Crystal record: ScGa3C3 (P-6m2)

ScGa3C3 was derived from ScIn3C3 (P-6m2; itself a randomly generated crystal) by replacing In by Ga.

Structure relaxed by r2SCAN in our DFT code. Relaxed separately: PBEsol (our DFT code), the machine-learned potential PET-OMat-S and LDA (VASP).

Computing times, on virtual CPUs of a shared Intel Xeon (Granite Rapids) server
Method | k-points | One run
r2SCAN (our DFT code) | 12×12×4 | 82 s on 1 CPU
r2SCAN (VASP) | 12×12×4 | not given
PBEsol (our DFT code) | 12×12×4 | 52 s on 1 CPU
LDA (VASP) | 12×12×4 | not given
r2SCAN (our DFT code, second run) | 12×12×4 | 39 s on 1 CPU
PET-OMat-S | n/a | under 1 s on 1 CPU
One run is the wall time to compute the 7-atom cell from scratch, at fixed geometry with those k-points, plus any analysis of its bands, orbitals and charges, which differs between methods.

The formation energy's elemental references include diamond-cubic C. The density of states is a broadened average over interpolated bands, and can be 20% or more from the value at the Fermi level itself.

The crystal is hexagonal (P-6m2). Its primitive cell in fractional coordinates:
a, b, c = 3.44, 3.44, 9.524 Å; α, β, γ = 90°, 90°, 120°
C 0.3333 0.6667 0
C 0.6667 0.3333 0.2777
C 0.6667 0.3333 0.7223
Sc 0.6667 0.3333 0.5
Ga 0 0 0
Ga 0.3333 0.6667 0.2441
Ga 0.3333 0.6667 0.7559

Property | r2SCAN | PBEsol | PET-OMat-S | LDA
Formation energy (eV/atom) | 0.544 | 0.619 | 0.595 | 0.629
Volume per atom (Å³) | 13.94 | 13.74 | 14.27 | 13.38
Bulk modulus (GPa) | n/a | 121 | n/a | n/a
Density of states at E_F (states/eV per atom) | 0.55 | 0.56 | n/a | 0.55
Highest phonon at Γ (cm⁻¹) | 609 | 603 | 594 | n/a

It has no band gap in r2SCAN, and the states at the Fermi level are mainly C p and Sc d.

At 0 K, r2SCAN finds no imaginary vibration at the zone centre, though PET-OMat-S finds almost no stiffness against one strain. In r2SCAN it is unstable against its elements.